Relaxed structures from a DFT study of these cases:
- MoCl5 adsorbed on a full inhibitor layer of ethanethiol (bound by EtSH + OH* → C2H5S* + H2O; 4.5 per nm²) on amorphous Al2O3 with 7.2 OH per nm²
- the reaction [C2H5S]* + MoCl5 → Cl* + [C2H5S]MoCl4 at a full inhibitor layer of ethanethiol (bound by EtSH + OH* → C2H5S* + H2O; 4.5 per nm²) on amorphous Al2O3 with 7.2 OH per nm²
- the reaction O-H* + MoCl5 → O-MoCl4* + HCl at a full inhibitor layer of ethanethiol (bound by EtSH + OH* → C2H5S* + H2O; 4.5 per nm²) on amorphous Al2O3 with 7.2 OH per nm²
- the reaction MoCl5 → MoCl4* + Cl* at a full inhibitor layer of ethanethiol (bound by EtSH + OH* → C2H5S* + H2O; 4.5 per nm²) on amorphous Al2O3 with 7.2 OH per nm²
- MoCl5 adsorbed on a full inhibitor layer of ethanethiol (bound by EtSH + OH* → C2H5S* + H2O; 4.5 per nm²), less one molecule per cell, on amorphous Al2O3 with 7.2 OH per nm²
- the reaction O-H* + MoCl5 → O-MoCl4* + HCl at a full inhibitor layer of ethanethiol (bound by EtSH + OH* → C2H5S* + H2O; 4.5 per nm²), less one molecule per cell, on amorphous Al2O3 with 7.2 OH per nm²
- the reaction [C2H5S]* + MoCl5 → Cl* + [C2H5S]MoCl4 at a full inhibitor layer of ethanethiol (bound by EtSH + OH* → C2H5S* + H2O; 4.5 per nm²), less one molecule per cell, on amorphous Al2O3 with 7.2 OH per nm²

They can include metastable forms and reference structures, such as a clean host or a free molecule. Learned potentials proposed many of the starting structures, and made any amorphous part.

A slab (Al36C10Cl5H34MoO56S5, net moment 1 μB), relaxed in r2SCAN+rVV10 with the first 52 atoms held:
147
Lattice="10.3634 0 0 -0.0736 10.699 0 0 0 30" pbc="T T F"
H 0.559 4.656 6
H 9.607 0.713 6.199
H 5.632 10.403 6.731
O 0.467 5.129 6.829
O 9.748 10.666 6.761
H 9.216 6.821 7.071
O 5.081 10.394 7.52
H 5.85 3.325 7.611
H 1.074 0.032 7.696
O 8.667 6.339 7.703
O 9.895 2.857 7.856
O 7.309 9.059 7.923
O 7.394 1.112 8.008
O 5.21 2.731 8.013
O 2.407 3.369 8.13
Al 9.449 4.684 8.081
Al 1.776 5.05 8.104
O 2.843 6.349 8.106
Al 8.641 10.293 8.097
O 1.708 0.529 8.281
Al 1.059 2.227 8.485
Al 5.694 1.061 8.626
O 7.882 4.029 8.639
O 9.609 8.793 8.656
Al 8.473 2.212 8.85
Al 5.698 9.097 8.78
Al 8.071 7.672 8.858
O 3.776 9.044 9.201
Al 3.864 3.176 9.336
O 0.419 4.942 9.326
O 9.387 0.712 9.424
Al 3.141 7.388 9.432
O 4.031 1.361 9.509
O 6.329 7.542 9.528
Al 2.936 10.63 9.5
O 5.972 10.427 9.972
Al 6.879 4.149 10.114
O 0.801 2.328 10.245
O 5.134 4.168 10.174
Al 10.305 8.272 10.16
O 1.593 7.613 10.329
O 9.011 7.104 10.36
O 7.605 2.534 10.503
O 2.728 4.054 10.619
Al 0.226 0.58 10.739
O 4.096 6.629 10.674
Al 0.954 4.024 10.781
O 1.936 10.629 10.955
O 7.274 5.504 11.122
Al 5.875 6.843 11.183
O 9.971 9.604 11.252
Al 4.009 4.947 11.604
Al 5.88 10.139 11.649
Al 8.896 5.913 11.694
O 10.034 4.498 11.923
Al 8.062 1.865 12.082
Al 1.966 7.242 12.065
O 9.755 1.292 12.241
O 6.404 8.498 12.167
O 6.838 0.681 12.532
O 2.452 5.636 12.565
O 5.239 5.964 12.633
O 4.43 10.552 12.63
O 4.547 3.574 12.733
O 0.293 7.419 12.692
Al 2.579 10.397 12.68
Al 10.066 9.079 12.9
O 2.792 8.52 12.995
O 7.741 3.196 13.197
O 2.344 1.392 13.365
O 8.574 5.893 13.44
O 0.905 10.152 13.531
Al 0.433 1.148 13.739
Al 6.068 3.486 13.733
Al 3.535 2.603 13.818
Al 9.457 4.299 13.796
Al 7.013 8.562 13.911
Al 5.598 0.438 14.003
O 8.781 8.539 13.963
O 0.249 2.876 14.323
Al 2.157 5.325 14.3
Al 5.151 6.226 14.342
O 5.172 2.055 14.504
Al 9.688 6.909 14.464
H 1.186 3.235 14.598
O 0.435 5.471 14.561
O 2.595 3.722 14.742
O 6.83 10.175 14.738
Al 2.904 8.225 14.764
O 6.075 4.802 14.943
O 3.422 6.512 14.886
O 6.005 7.586 14.862
O 9.53 0.807 15.023
O 8.681 3.948 15.481
S 4.059 9.941 15.666
S 0.884 8.258 15.841
Al 8.14 10.645 15.838
O 8.557 6.59 15.943
H 2.88 1.284 15.984
Al 9.394 2.397 15.95
Al 7.517 5.14 15.986
H 8.343 7.38 16.507
C 3.021 0.383 16.579
O 7.858 1.561 16.608
H 1.976 10.596 16.673
H 5.094 3.499 16.837
H 1.448 6.199 17.008
H 3.711 5.589 17.174
C 1.104 7.186 17.319
H 5.586 8.279 17.449
H 7.548 1.755 17.514
S 0.617 2.559 17.513
S 8.456 9.221 17.509
H 0.096 7.073 17.716
H 4.668 1.078 17.789
C 5.014 3.992 17.806
H 2.876 4.149 17.779
C 3.645 0.72 17.917
C 3.742 4.801 17.927
S 6.496 5.057 18.013
H 3.034 7.958 17.956
H 6.494 10.546 18.076
C 2.019 7.827 18.34
H 0.882 0.358 18.433
H 3.071 1.515 18.395
C 5.907 8.512 18.465
C 6.925 9.626 18.473
H 5.094 3.237 18.585
H 1.632 8.8 18.648
H 3.595 10.552 18.578
H 9.631 0.966 18.749
C 0.319 1.237 18.755
H 3.67 5.262 18.912
H 6.314 7.615 18.921
Cl 9.49 4.86 19.007
H 5.035 8.812 19.054
H 2.076 7.191 19.226
H 7.272 9.844 19.484
Cl 7.41 2.245 19.623
C 0.75 1.689 20.136
H 1.799 1.992 20.158
Mo 7.613 4.564 20.272
H 0.149 2.53 20.476
H 0.618 0.87 20.847
Cl 7.718 6.78 20.952
Cl 5.454 4.518 21.053
Cl 8.718 3.854 22.127

A slab (Al36C10Cl5H34MoO56S5, net moment 1 μB), relaxed in r2SCAN+rVV10 with the first 52 atoms held:
147
Lattice="10.3634 0 0 -0.0736 10.699 0 0 0 30" pbc="T T F"
H 0.559 4.656 6
H 9.607 0.713 6.199
H 5.632 10.403 6.731
O 0.467 5.129 6.829
O 9.748 10.666 6.761
H 9.216 6.821 7.071
O 5.081 10.394 7.52
H 5.85 3.325 7.611
H 1.074 0.032 7.696
O 8.667 6.339 7.703
O 9.895 2.857 7.856
O 7.309 9.059 7.923
O 7.394 1.112 8.008
O 5.21 2.731 8.013
O 2.407 3.369 8.13
Al 9.449 4.684 8.081
Al 1.776 5.05 8.104
O 2.843 6.349 8.106
Al 8.641 10.293 8.097
O 1.708 0.529 8.281
Al 1.059 2.227 8.485
Al 5.694 1.061 8.626
O 7.882 4.029 8.639
O 9.609 8.793 8.656
Al 8.473 2.212 8.85
Al 5.698 9.097 8.78
Al 8.071 7.672 8.858
O 3.776 9.044 9.201
Al 3.864 3.176 9.336
O 0.419 4.942 9.326
O 9.387 0.712 9.424
Al 3.141 7.388 9.432
O 4.031 1.361 9.509
O 6.329 7.542 9.528
Al 2.936 10.63 9.5
O 5.972 10.427 9.972
Al 6.879 4.149 10.114
O 0.801 2.328 10.245
O 5.134 4.168 10.174
Al 10.305 8.272 10.16
O 1.593 7.613 10.329
O 9.011 7.104 10.36
O 7.605 2.534 10.503
O 2.728 4.054 10.619
Al 0.226 0.58 10.739
O 4.096 6.629 10.674
Al 0.954 4.024 10.781
O 1.936 10.629 10.955
O 7.274 5.504 11.122
Al 5.875 6.843 11.183
O 9.971 9.604 11.252
Al 4.009 4.947 11.604
Al 8.896 5.909 11.691
Al 5.881 10.141 11.65
O 10.031 4.499 11.923
Al 8.067 1.869 12.086
Al 1.975 7.244 12.063
O 9.759 1.295 12.24
O 6.398 8.49 12.162
O 6.835 0.689 12.532
O 2.455 5.636 12.562
O 5.239 5.962 12.625
O 4.428 10.547 12.637
O 4.54 3.576 12.747
O 0.304 7.423 12.693
Al 2.577 10.405 12.682
Al 10.076 9.084 12.898
O 2.802 8.525 12.991
O 7.753 3.193 13.22
O 2.339 1.398 13.381
O 8.574 5.902 13.441
O 0.907 10.16 13.532
Al 0.428 1.156 13.747
Al 6.068 3.465 13.745
Al 3.528 2.607 13.841
Al 9.439 4.308 13.815
Al 7.027 8.526 13.894
Al 5.593 0.424 14.007
O 8.794 8.543 13.953
O 0.219 2.886 14.332
Al 2.16 5.319 14.291
Al 5.155 6.205 14.331
Al 9.718 6.918 14.446
O 5.164 2.038 14.5
H 1.138 3.243 14.632
O 0.439 5.466 14.552
O 6.814 10.128 14.707
O 2.595 3.727 14.772
Al 2.928 8.223 14.757
O 6.066 4.783 14.943
O 3.435 6.505 14.876
O 6.077 7.513 14.865
O 9.506 0.816 15.007
O 8.655 3.992 15.539
S 4.096 9.899 15.705
S 0.92 8.256 15.821
Al 8.126 10.622 15.788
Al 9.323 2.4 15.948
O 8.63 6.616 15.94
Al 7.49 5.24 15.97
H 2.994 1.222 16.276
O 7.712 1.543 16.465
H 8.456 7.427 16.494
C 3.055 0.237 16.74
H 5.176 3.112 16.703
H 1.986 10.496 16.714
H 4.198 5.44 16.935
H 1.653 6.211 16.885
C 1.204 7.134 17.247
H 7.321 1.731 17.324
H 1.657 4.213 17.407
H 3.616 3.087 17.522
S 8.564 9.251 17.46
S 0.412 2.181 17.612
C 4.651 3.427 17.605
H 0.207 6.897 17.613
H 6.198 9.795 17.666
C 4.676 4.927 17.771
H 0.003 4.541 17.942
S 6.35 5.652 17.936
H 3.063 7.982 17.974
C 3.606 0.326 18.149
C 0.866 3.891 18.088
H 4.601 0.769 18.159
C 2.047 7.781 18.323
C 6.95 9.394 18.349
H 5.097 2.944 18.473
H 6.649 8.37 18.574
H 3.599 10.042 18.612
H 4.164 5.233 18.686
H 1.597 8.716 18.661
H 2.945 0.95 18.754
Cl 8.095 3.233 19.219
H 2.115 7.111 19.183
H 7.501 0.533 19.405
C 1.334 3.928 19.53
C 7.082 10.218 19.612
H 2.216 3.301 19.679
Cl 9.031 6.469 19.672
H 1.589 4.949 19.822
H 6.118 10.28 20.125
H 0.549 3.576 20.201
Mo 7.25 5.102 20.309
H 7.799 9.761 20.295
Cl 5.367 3.848 20.912
Cl 6.041 6.958 20.884
Cl 8.265 4.591 22.271

A slab (Al36C10Cl5H34MoO56S5, net moment 1 μB), relaxed in r2SCAN+rVV10 with the first 52 atoms held:
147
Lattice="10.3634 0 0 -0.0736 10.699 0 0 0 30" pbc="T T F"
H 0.559 4.656 6
H 9.607 0.713 6.199
H 5.632 10.403 6.731
O 0.467 5.129 6.829
O 9.748 10.666 6.761
H 9.216 6.821 7.071
O 5.081 10.394 7.52
H 5.85 3.325 7.611
H 1.074 0.032 7.696
O 8.667 6.339 7.703
O 9.895 2.857 7.856
O 7.309 9.059 7.923
O 7.394 1.112 8.008
O 5.21 2.731 8.013
O 2.407 3.369 8.13
Al 9.449 4.684 8.081
Al 1.776 5.05 8.104
O 2.843 6.349 8.106
Al 8.641 10.293 8.097
O 1.708 0.529 8.281
Al 1.059 2.227 8.485
Al 5.694 1.061 8.626
O 7.882 4.029 8.639
O 9.609 8.793 8.656
Al 8.473 2.212 8.85
Al 5.698 9.097 8.78
Al 8.071 7.672 8.858
O 3.776 9.044 9.201
Al 3.864 3.176 9.336
O 0.419 4.942 9.326
O 9.387 0.712 9.424
Al 3.141 7.388 9.432
O 4.031 1.361 9.509
O 6.329 7.542 9.528
Al 2.936 10.63 9.5
O 5.972 10.427 9.972
Al 6.879 4.149 10.114
O 0.801 2.328 10.245
O 5.134 4.168 10.174
Al 10.305 8.272 10.16
O 1.593 7.613 10.329
O 9.011 7.104 10.36
O 7.605 2.534 10.503
O 2.728 4.054 10.619
Al 0.226 0.58 10.739
O 4.096 6.629 10.674
Al 0.954 4.024 10.781
O 1.936 10.629 10.955
O 7.274 5.504 11.122
Al 5.875 6.843 11.183
O 9.971 9.604 11.252
Al 4.009 4.947 11.604
Al 5.879 10.14 11.648
Al 8.896 5.907 11.69
O 10.034 4.494 11.923
Al 8.063 1.866 12.083
Al 1.973 7.243 12.063
O 9.754 1.29 12.248
O 6.4 8.498 12.167
O 6.84 0.679 12.534
O 2.456 5.637 12.564
O 5.239 5.968 12.633
O 4.43 10.559 12.628
O 4.549 3.576 12.733
O 0.303 7.423 12.698
Al 2.578 10.404 12.68
Al 10.069 9.082 12.899
O 2.798 8.525 12.988
O 7.744 3.194 13.202
O 2.341 1.397 13.364
O 8.578 5.892 13.435
O 0.904 10.156 13.535
Al 6.071 3.489 13.736
Al 0.424 1.148 13.752
Al 3.535 2.606 13.817
Al 9.452 4.298 13.804
O 8.782 8.538 13.949
Al 7.017 8.561 13.907
Al 5.598 0.442 14.001
O 0.239 2.873 14.338
Al 2.162 5.323 14.297
Al 5.156 6.227 14.342
Al 9.703 6.91 14.446
O 5.173 2.058 14.504
H 1.173 3.234 14.61
O 0.439 5.467 14.555
O 2.596 3.721 14.744
O 6.821 10.17 14.741
Al 2.914 8.226 14.754
O 6.082 4.808 14.939
O 3.427 6.513 14.882
O 6.014 7.585 14.865
O 9.519 0.805 15.05
O 8.667 3.956 15.492
S 4.046 9.957 15.656
S 0.903 8.271 15.828
H 2.816 1.277 15.93
O 8.594 6.598 15.926
Al 8.115 10.646 15.854
Al 9.365 2.402 15.968
Al 7.519 5.175 15.988
C 2.99 0.397 16.548
H 8.443 7.409 16.487
O 7.818 1.562 16.611
H 1.962 10.584 16.667
H 5.199 3.515 16.846
H 1.427 6.213 17.015
H 3.636 5.477 17.142
C 1.153 7.224 17.318
H 6.009 9.032 17.293
H 7.526 1.745 17.522
S 8.428 9.18 17.495
S 0.539 2.581 17.574
H 4.63 1.179 17.703
H 2.924 3.974 17.74
C 5.07 4.016 17.805
H 0.163 7.178 17.767
C 3.626 0.784 17.865
C 3.725 4.699 17.901
H 3.155 7.895 17.862
S 6.445 5.227 17.992
C 6.705 8.936 18.127
H 3.031 1.562 18.344
C 2.148 7.836 18.283
H 0.901 0.353 18.401
H 6.687 7.898 18.451
H 3.632 10.628 18.536
H 5.214 3.285 18.598
H 1.834 8.838 18.578
H 9.622 0.875 18.734
C 0.297 1.192 18.754
H 3.592 5.157 18.881
H 6.323 0.186 18.966
Cl 9.478 5.074 18.952
H 2.2 7.222 19.185
C 6.366 9.85 19.282
Cl 7.61 2.449 19.647
H 5.426 9.528 19.739
H 7.136 9.815 20.053
C 0.707 1.61 20.152
H 1.747 1.941 20.188
Mo 7.663 4.76 20.274
H 0.079 2.423 20.514
H 0.594 0.764 20.835
Cl 7.659 7.002 20.882
Cl 5.498 4.584 20.992
Cl 8.755 4.191 22.181

A slab (Al36C10H34O56S5), relaxed in r2SCAN+rVV10 with the first 52 atoms held:
141
Lattice="10.3634 0 0 -0.0736 10.699 0 0 0 27.5" pbc="T T F"
H 0.559 4.656 6
H 9.607 0.713 6.199
H 5.632 10.403 6.731
O 0.467 5.129 6.829
O 9.748 10.666 6.761
H 9.216 6.821 7.071
O 5.081 10.394 7.52
H 5.85 3.325 7.611
H 1.074 0.032 7.696
O 8.667 6.339 7.703
O 9.895 2.857 7.856
O 7.309 9.059 7.923
O 7.394 1.112 8.008
O 5.21 2.731 8.013
O 2.407 3.369 8.13
Al 9.449 4.684 8.081
Al 1.776 5.05 8.104
O 2.843 6.349 8.106
Al 8.641 10.293 8.097
O 1.708 0.529 8.281
Al 1.059 2.227 8.485
Al 5.694 1.061 8.626
O 7.882 4.029 8.639
O 9.609 8.793 8.656
Al 8.473 2.212 8.85
Al 5.698 9.097 8.78
Al 8.071 7.672 8.858
O 3.776 9.044 9.201
Al 3.864 3.176 9.336
O 0.419 4.942 9.326
O 9.387 0.712 9.424
Al 3.141 7.388 9.432
O 4.031 1.361 9.509
O 6.329 7.542 9.528
Al 2.936 10.63 9.5
O 5.972 10.427 9.972
Al 6.879 4.149 10.114
O 0.801 2.328 10.245
O 5.134 4.168 10.174
Al 10.305 8.272 10.16
O 1.593 7.613 10.329
O 9.011 7.104 10.36
O 7.605 2.534 10.503
O 2.728 4.054 10.619
Al 0.226 0.58 10.739
O 4.096 6.629 10.674
Al 0.954 4.024 10.781
O 1.936 10.629 10.955
O 7.274 5.504 11.122
Al 5.875 6.843 11.183
O 9.971 9.604 11.252
Al 4.009 4.947 11.604
Al 5.88 10.135 11.65
Al 8.895 5.915 11.683
O 10.031 4.496 11.916
Al 8.058 1.864 12.08
Al 1.966 7.244 12.066
O 6.404 8.498 12.172
O 9.752 1.286 12.253
O 6.846 0.667 12.538
O 2.454 5.638 12.563
O 5.242 5.965 12.638
O 4.434 10.55 12.643
O 4.54 3.576 12.736
O 0.295 7.424 12.688
Al 2.58 10.395 12.684
Al 10.063 9.077 12.901
O 2.797 8.52 13
O 7.715 3.202 13.169
O 2.349 1.387 13.375
O 8.572 5.905 13.418
O 0.905 10.147 13.536
Al 6.063 3.507 13.736
Al 0.44 1.145 13.751
Al 3.536 2.604 13.825
Al 9.458 4.308 13.771
Al 7.009 8.573 13.921
Al 5.608 0.452 14
O 8.777 8.542 13.966
O 0.263 2.877 14.314
Al 2.157 5.326 14.296
Al 5.153 6.235 14.348
O 5.175 2.063 14.51
O 0.433 5.474 14.543
Al 9.671 6.899 14.46
H 1.201 3.239 14.587
O 2.595 3.723 14.747
Al 2.908 8.22 14.769
O 6.826 10.19 14.766
O 3.42 6.508 14.89
O 5.967 7.624 14.865
O 6.059 4.813 14.963
O 9.582 0.812 15.085
O 8.676 3.954 15.4
S 4.015 9.958 15.699
Al 9.434 2.455 15.942
O 8.527 6.56 15.935
S 0.881 8.216 15.851
Al 8.139 10.691 15.85
Al 7.507 5.078 16.033
H 2.835 1.302 16.052
H 8.36 7.359 16.494
C 2.922 0.364 16.601
O 7.876 1.616 16.572
H 1.866 10.589 16.61
H 1.618 6.17 16.945
H 4.919 3.595 16.984
H 7.308 2.089 17.196
C 1.127 7.083 17.28
H 4.355 6.011 17.395
S 8.484 9.221 17.491
H 6.052 9.319 17.507
S 0.525 2.838 17.577
H 0.121 6.813 17.599
C 3.45 0.621 17.998
H 4.462 1.027 17.963
C 5.111 4.061 17.951
S 6.905 4.47 18.095
H 3.157 4.933 18.136
H 2.908 8.036 18.073
C 4.203 5.254 18.168
C 6.814 9.203 18.28
C 1.896 7.769 18.39
H 2.805 1.351 18.49
H 3.399 10.402 18.588
H 4.936 3.311 18.724
H 6.708 8.195 18.686
H 1.381 8.677 18.712
H 0.227 0.763 18.796
H 6.837 0.559 18.98
H 9.185 1.81 18.969
C 10.276 1.796 18.965
H 4.398 5.719 19.136
H 1.98 7.097 19.247
C 6.679 10.244 19.376
H 5.706 10.154 19.866
H 7.457 10.12 20.131
C 0.451 2.325 20.281
H 1.543 2.336 20.286
H 0.106 3.346 20.455
H 0.114 1.696 21.111

A slab (Al36C10H34O56S5), relaxed in r2SCAN+rVV10 with the first 52 atoms held:
141
Lattice="10.3634 0 0 -0.0736 10.699 0 0 0 27.5" pbc="T T F"
H 0.559 4.656 6
H 9.607 0.713 6.199
H 5.632 10.403 6.731
O 0.467 5.129 6.829
O 9.748 10.666 6.761
H 9.216 6.821 7.071
O 5.081 10.394 7.52
H 5.85 3.325 7.611
H 1.074 0.032 7.696
O 8.667 6.339 7.703
O 9.895 2.857 7.856
O 7.309 9.059 7.923
O 7.394 1.112 8.008
O 5.21 2.731 8.013
O 2.407 3.369 8.13
Al 9.449 4.684 8.081
Al 1.776 5.05 8.104
O 2.843 6.349 8.106
Al 8.641 10.293 8.097
O 1.708 0.529 8.281
Al 1.059 2.227 8.485
Al 5.694 1.061 8.626
O 7.882 4.029 8.639
O 9.609 8.793 8.656
Al 8.473 2.212 8.85
Al 5.698 9.097 8.78
Al 8.071 7.672 8.858
O 3.776 9.044 9.201
Al 3.864 3.176 9.336
O 0.419 4.942 9.326
O 9.387 0.712 9.424
Al 3.141 7.388 9.432
O 4.031 1.361 9.509
O 6.329 7.542 9.528
Al 2.936 10.63 9.5
O 5.972 10.427 9.972
Al 6.879 4.149 10.114
O 0.801 2.328 10.245
O 5.134 4.168 10.174
Al 10.305 8.272 10.16
O 1.593 7.613 10.329
O 9.011 7.104 10.36
O 7.605 2.534 10.503
O 2.728 4.054 10.619
Al 0.226 0.58 10.739
O 4.096 6.629 10.674
Al 0.954 4.024 10.781
O 1.936 10.629 10.955
O 7.274 5.504 11.122
Al 5.875 6.843 11.183
O 9.971 9.604 11.252
Al 4.009 4.947 11.604
Al 5.88 10.135 11.65
Al 8.895 5.918 11.685
O 10.031 4.498 11.916
Al 8.057 1.865 12.08
Al 1.964 7.244 12.068
O 6.407 8.498 12.171
O 9.752 1.288 12.25
O 6.844 0.669 12.537
O 2.454 5.638 12.564
O 5.243 5.963 12.636
O 4.434 10.546 12.646
O 4.54 3.576 12.736
O 0.292 7.422 12.684
Al 2.58 10.393 12.683
Al 10.064 9.075 12.902
O 2.795 8.519 13.006
O 7.714 3.203 13.166
O 2.351 1.386 13.374
O 8.57 5.906 13.42
O 0.906 10.147 13.534
Al 0.445 1.148 13.743
Al 6.062 3.504 13.736
Al 3.536 2.604 13.825
Al 9.459 4.309 13.768
Al 7.009 8.57 13.919
Al 5.607 0.448 14.004
O 8.779 8.542 13.974
O 0.267 2.881 14.308
Al 2.155 5.327 14.297
Al 5.15 6.231 14.346
O 5.173 2.06 14.51
O 0.431 5.475 14.546
Al 9.663 6.897 14.472
H 1.205 3.242 14.584
O 2.595 3.725 14.747
Al 2.91 8.221 14.775
O 6.831 10.187 14.76
O 3.419 6.507 14.892
O 5.963 7.622 14.859
O 6.055 4.81 14.966
O 9.59 0.816 15.071
O 8.678 3.952 15.396
S 4.026 9.951 15.72
Al 8.155 10.685 15.833
Al 9.435 2.452 15.938
O 8.508 6.553 15.947
S 0.879 8.204 15.861
Al 7.501 5.057 16.041
H 2.887 1.316 16.078
H 8.32 7.344 16.508
H 1.849 10.615 16.548
C 2.918 0.36 16.601
O 7.881 1.605 16.562
H 1.61 6.137 16.922
H 4.949 3.462 16.967
H 7.322 2.069 17.202
H 4.309 5.865 17.312
C 1.124 7.047 17.273
H 5.805 7.911 17.446
S 8.499 9.258 17.499
S 0.502 2.85 17.591
H 0.118 6.776 17.59
H 6.312 10.296 17.818
C 5.117 3.953 17.927
C 3.376 0.563 18.031
H 4.391 0.963 18.061
S 6.902 4.392 18.09
H 3.142 4.774 18.077
C 4.178 5.127 18.106
H 2.909 7.981 18.066
C 1.902 7.711 18.389
C 6.079 8.253 18.445
C 6.883 9.533 18.354
H 2.713 1.284 18.513
H 3.288 10.327 18.591
H 4.946 3.216 18.713
H 1.391 8.613 18.731
H 0.18 0.776 18.804
H 6.643 7.46 18.939
H 9.141 1.831 18.958
C 10.231 1.81 18.97
H 5.16 8.424 19.015
H 4.354 5.626 19.06
H 1.992 7.023 19.232
H 7.123 9.934 19.341
C 0.388 2.336 20.294
H 1.48 2.357 20.311
H 0.031 3.351 20.471
H 0.047 1.701 21.116

A slab (Al36C10H34O56S5), relaxed in r2SCAN+rVV10 with the first 52 atoms held:
141
Lattice="10.3634 0 0 -0.0736 10.699 0 0 0 27.5" pbc="T T F"
H 0.559 4.656 6
H 9.607 0.713 6.199
H 5.632 10.403 6.731
O 0.467 5.129 6.829
O 9.748 10.666 6.761
H 9.216 6.821 7.071
O 5.081 10.394 7.52
H 5.85 3.325 7.611
H 1.074 0.032 7.696
O 8.667 6.339 7.703
O 9.895 2.857 7.856
O 7.309 9.059 7.923
O 7.394 1.112 8.008
O 5.21 2.731 8.013
O 2.407 3.369 8.13
Al 9.449 4.684 8.081
Al 1.776 5.05 8.104
O 2.843 6.349 8.106
Al 8.641 10.293 8.097
O 1.708 0.529 8.281
Al 1.059 2.227 8.485
Al 5.694 1.061 8.626
O 7.882 4.029 8.639
O 9.609 8.793 8.656
Al 8.473 2.212 8.85
Al 5.698 9.097 8.78
Al 8.071 7.672 8.858
O 3.776 9.044 9.201
Al 3.864 3.176 9.336
O 0.419 4.942 9.326
O 9.387 0.712 9.424
Al 3.141 7.388 9.432
O 4.031 1.361 9.509
O 6.329 7.542 9.528
Al 2.936 10.63 9.5
O 5.972 10.427 9.972
Al 6.879 4.149 10.114
O 0.801 2.328 10.245
O 5.134 4.168 10.174
Al 10.305 8.272 10.16
O 1.593 7.613 10.329
O 9.011 7.104 10.36
O 7.605 2.534 10.503
O 2.728 4.054 10.619
Al 0.226 0.58 10.739
O 4.096 6.629 10.674
Al 0.954 4.024 10.781
O 1.936 10.629 10.955
O 7.274 5.504 11.122
Al 5.875 6.843 11.183
O 9.971 9.604 11.252
Al 4.009 4.947 11.604
Al 8.896 5.911 11.682
Al 5.881 10.136 11.65
O 10.032 4.494 11.917
Al 8.059 1.864 12.081
Al 1.972 7.245 12.066
O 6.407 8.498 12.172
O 9.753 1.288 12.254
O 6.845 0.67 12.539
O 2.457 5.638 12.564
O 5.239 5.97 12.633
O 4.433 10.552 12.641
O 4.542 3.578 12.74
O 0.304 7.427 12.693
Al 2.579 10.399 12.682
Al 10.07 9.08 12.901
O 2.8 8.523 12.999
O 7.725 3.202 13.173
O 2.348 1.392 13.372
O 8.577 5.907 13.418
O 0.907 10.152 13.54
Al 6.068 3.5 13.739
Al 0.433 1.148 13.754
Al 3.538 2.606 13.829
Al 9.452 4.307 13.78
Al 7.018 8.564 13.918
Al 5.605 0.444 14.005
O 8.787 8.545 13.967
O 0.257 2.877 14.335
Al 2.161 5.325 14.297
Al 5.155 6.233 14.342
O 5.175 2.058 14.511
O 0.437 5.47 14.54
Al 9.686 6.902 14.455
H 1.198 3.243 14.6
O 2.592 3.721 14.754
Al 2.915 8.22 14.766
O 6.83 10.18 14.757
O 6.068 4.818 14.943
O 3.427 6.506 14.891
O 5.984 7.611 14.869
O 9.569 0.817 15.084
O 8.664 3.961 15.417
S 4.046 9.943 15.701
Al 8.134 10.683 15.845
H 2.558 1.099 15.877
O 8.555 6.574 15.923
S 0.908 8.211 15.867
Al 9.411 2.454 15.95
Al 7.505 5.113 16.02
H 8.404 7.368 16.495
C 2.975 0.382 16.584
O 7.844 1.606 16.563
H 1.589 6.112 16.91
H 4.624 4.077 17.041
H 2.072 10.486 16.966
H 7.231 2.033 17.173
H 4.599 1.626 17.285
C 1.2 7.062 17.278
H 4.684 5.777 17.501
H 6.072 9.236 17.488
S 8.505 9.218 17.488
S 0.452 2.79 17.636
C 3.737 1.087 17.687
H 0.208 6.867 17.685
C 4.926 4.764 17.831
H 3.104 7.906 17.906
S 6.757 4.646 18.066
H 3.073 1.812 18.161
C 2.114 7.686 18.315
C 6.833 9.124 18.263
H 4.091 0.377 18.436
H 6.759 8.101 18.641
H 1.688 8.615 18.7
H 9.709 0.959 18.788
H 6.779 0.46 19.012
C 9.941 1.993 19.049
H 3.129 4.45 18.969
C 4.211 4.445 19.13
H 9.001 2.523 19.219
H 2.242 6.996 19.152
C 6.66 10.132 19.383
H 4.492 3.456 19.496
H 4.457 5.171 19.906
H 5.691 9.993 19.872
H 1.39 1.514 20.13
H 7.441 10.017 20.136
C 0.453 2.05 20.288
H 0.694 3.082 20.549
H 10.3 1.594 21.137
